Relaxed surfaces of CdB2O4 (Pccn)

Miller indices refer to the conventional cell with roughly a = 8.2 Å, b = 14.1 Å, c = 5.1 Å. A slab's termination, or an adsorbate's site, needn't be the most stable one. Unless it was free, the lattice is the bulk crystal's, which may come from another functional.

A (010) slab (16 B, 8 Cd and 32 O atoms), relaxed in r2SCAN:
56
Lattice="5.0586 0 0 0 8.1546 0 0 0 26.7322" pbc="T T F"
O 4.583 5.063 7.274
O 2.054 7.169 7.274
B 2.239 0.218 7.872
B 4.769 3.859 7.872
Cd 2.365 5.057 7.888
Cd 4.894 7.175 7.888
O 1.151 1.03 8.069
O 3.68 3.048 8.069
O 3.471 0.637 8.321
O 0.942 3.441 8.321
B 3.615 1.954 9.048
B 1.086 2.123 9.048
O 4.875 1.931 9.835
O 2.345 2.146 9.835
O 2.735 6.013 9.904
O 0.206 6.219 9.904
B 3.994 6.04 10.679
B 1.465 6.192 10.679
O 4.123 4.75 11.406
O 1.593 7.482 11.406
O 1.398 5.087 11.652
O 3.928 7.145 11.652
Cd 0.186 0.969 11.904
Cd 2.715 3.108 11.904
B 0.279 4.342 11.869
B 2.808 7.89 11.869
O 2.932 0.925 12.522
O 0.403 3.152 12.522
O 0.403 0.925 14.21
O 2.932 3.152 14.21
Cd 2.715 0.969 14.828
Cd 0.186 3.108 14.828
B 2.808 4.342 14.864
B 0.279 7.89 14.864
O 3.928 5.087 15.081
O 1.398 7.145 15.081
O 1.593 4.75 15.326
O 4.123 7.482 15.326
B 1.465 6.04 16.053
B 3.994 6.192 16.053
O 0.206 6.013 16.829
O 2.735 6.219 16.829
O 2.345 1.931 16.897
O 4.875 2.146 16.897
B 1.086 1.954 17.684
B 3.615 2.123 17.684
O 0.942 0.637 18.411
O 3.471 3.441 18.411
O 3.68 1.03 18.663
O 1.151 3.048 18.663
Cd 4.894 5.057 18.844
Cd 2.365 7.175 18.844
B 4.769 0.218 18.86
B 2.239 3.859 18.86
O 2.054 5.063 19.458
O 4.583 7.169 19.458
